Relaxed structures: In0.0625Al0.4375Ga0.5P/GaP on GaP(001)

Each layer is strained to the substrate's lattice, and an alloy is one quasirandom cell.

Bulk In0.0625Al0.4375Ga0.5P, strained in its (001) plane (7 Al, 8 Ga, 1 In and 16 P atoms), relaxed in r2SCAN+rVV10:
32
Lattice="7.6863 0 0 0 7.6863 0 0 0 11.0294" pbc="T T T"
In 0.002 0.001 0.689
Al 3.845 3.843 0.689
Al 7.683 3.846 0.681
Ga 3.848 7.682 0.689
P 1.919 3.843 2.066
P 5.765 3.844 2.069
P 2.021 0.001 2.154
P 5.673 0.002 2.154
Al 1.937 1.938 3.474
Al 5.75 1.939 3.477
Al 1.934 5.749 3.47
Ga 5.746 5.751 3.473
P 0 1.921 4.83
P 7.683 5.764 4.826
P 3.843 1.934 4.854
P 3.841 5.752 4.85
Ga 3.846 3.846 6.209
Al 7.685 3.844 6.205
Ga 3.845 7.683 6.207
Ga 7.684 7.682 6.207
P 5.762 0 7.581
P 1.935 3.843 7.56
P 5.753 3.844 7.563
P 1.924 7.684 7.578
Al 1.941 1.932 8.934
Ga 5.744 1.933 8.935
Ga 1.941 5.753 8.933
Ga 5.745 5.754 8.935
P 0 2.018 10.249
P 3.844 1.918 10.341
P 0 5.675 10.25
P 3.843 5.764 10.338

A superlattice of the two layers (12 Al, 34 Ga, 2 In and 48 P atoms), relaxed in r2SCAN:
96
Lattice="7.6863 0 0 0 7.6863 0 0 0 32.8491" pbc="T T T"
In 0.002 0 0.713
Al 3.843 3.844 0.724
Al 7.685 3.845 0.711
Ga 3.846 7.684 0.717
P 1.918 3.842 2.094
P 5.766 3.841 2.095
P 2.019 0 2.179
P 5.673 0.001 2.177
Al 1.936 1.936 3.496
Al 5.75 1.936 3.498
Al 1.932 5.749 3.492
Ga 5.745 5.75 3.495
P 0 1.92 4.848
P 7.683 5.763 4.845
P 3.843 1.933 4.87
P 3.839 5.751 4.868
Ga 3.845 3.844 6.223
Al 7.685 3.843 6.219
Ga 3.844 7.682 6.222
Ga 7.684 7.682 6.222
P 1.933 3.841 7.573
P 5.753 3.843 7.575
P 1.923 7.683 7.59
P 5.762 7.685 7.592
Al 1.939 1.93 8.944
Ga 5.744 1.932 8.944
Ga 1.939 5.752 8.942
Ga 5.746 5.753 8.944
P 3.843 1.917 10.345
P -0.001 2.015 10.257
P -0.001 5.675 10.258
P 3.843 5.764 10.342
In 0.001 0.001 11.727
Al 3.844 3.842 11.718
Al 7.682 3.845 11.712
Ga 3.848 7.681 11.722
P 1.92 3.842 13.089
P 5.763 3.844 13.093
P 2.023 0 13.189
P 5.669 0.001 13.189
Al 1.941 1.943 14.498
Al 5.745 1.944 14.501
Al 1.938 5.743 14.494
Ga 5.742 5.745 14.501
P 0 1.924 15.839
P 7.685 5.763 15.839
P 3.843 1.945 15.881
P 3.838 5.743 15.88
Ga 3.844 0 17.216
Ga 7.684 0 17.206
Ga 7.685 3.845 17.212
Ga 3.845 3.845 17.256
P 1.918 -0.001 18.571
P 5.767 0.001 18.573
P 1.912 3.846 18.587
P 5.775 3.844 18.589
Ga 1.918 1.919 19.935
Ga 5.768 1.919 19.937
Ga 1.918 5.769 19.937
Ga 5.769 5.769 19.937
P 0.001 1.92 21.295
P 3.843 1.922 21.29
P 0 5.768 21.296
P 3.843 5.766 21.291
Ga 3.844 0.001 22.649
Ga 0.001 0.001 22.65
Ga 0.001 3.844 22.65
Ga 3.843 3.844 22.65
P 1.92 0.001 24.006
P 5.767 0.001 24.005
P 1.921 3.844 24.01
P 5.766 3.844 24.01
Ga 1.919 1.919 25.366
Ga 5.769 1.919 25.366
Ga 1.919 5.769 25.366
Ga 5.769 5.769 25.365
P 0.001 1.919 26.731
P 3.844 1.913 26.714
P 0.001 5.768 26.731
P 3.844 5.775 26.714
Ga 3.844 3.844 28.047
Ga 0.001 0.001 28.097
Ga 3.844 0.001 28.086
Ga 0.001 3.844 28.087
P 1.946 3.843 29.418
P 5.743 3.843 29.418
P 1.927 0.001 29.454
P 5.761 0 29.454
Ga 1.945 1.938 30.794
Ga 5.744 1.938 30.793
Ga 1.944 5.749 30.793
Ga 5.744 5.749 30.793
P 0 2.018 32.102
P 0.001 5.669 32.101
P 3.846 1.923 32.197
P 3.844 5.761 32.195
